Relaxed structures: Mg3HgS4

In Mg3HgS4, every S atom was replaced by Se or Te. Each began in the structure of Mg3HgS4, and the atoms and the lattice relaxed within its symmetry.

Mg3HgS4 (P-43m), relaxed in LDA (GPAW):
{"group": "P-43m", "cell": {"a": 5.645}, "sites": [["Hg", "1a", 0, 0, 0], ["Mg", "3c", 0, 0.5, 0.5], ["S", "4e", 0.258, 0.258, 0.258]]}

Mg3HgTe4 (P-43m), relaxed in LDA (GPAW):
{"group": "P-43m", "cell": {"a": 6.379}, "sites": [["Hg", "1a", 0, 0, 0], ["Mg", "3c", 0, 0.5, 0.5], ["Te", "4e", 0.2527, 0.2527, 0.2527]]}

Mg3HgSe4 (P-43m), held on the lattice of Mg3HgS4, relaxed in r2SCAN (VASP):
{"group": "P-43m", "cell": {"a": 5.719}, "sites": [["Hg", "1a", 0, 0, 0], ["Mg", "3c", 0, 0.5, 0.5], ["Se", "4e", 0.2596, 0.2596, 0.2596]]}

Mg3HgSe4 (P-43m), held on the lattice of Mg3HgS4, relaxed in PBEsol (VASP):
{"group": "P-43m", "cell": {"a": 5.703}, "sites": [["Hg", "1a", 0, 0, 0], ["Mg", "3c", 0, 0.5, 0.5], ["Se", "4e", 0.2587, 0.2587, 0.2587]]}

Mg3HgSe4 (P-43m), held on the lattice of Mg3HgS4, relaxed in LDA (GPAW):
{"group": "P-43m", "cell": {"a": 5.645}, "sites": [["Hg", "1a", 0, 0, 0], ["Mg", "3c", 0, 0.5, 0.5], ["Se", "4e", 0.2589, 0.2589, 0.2589]]}
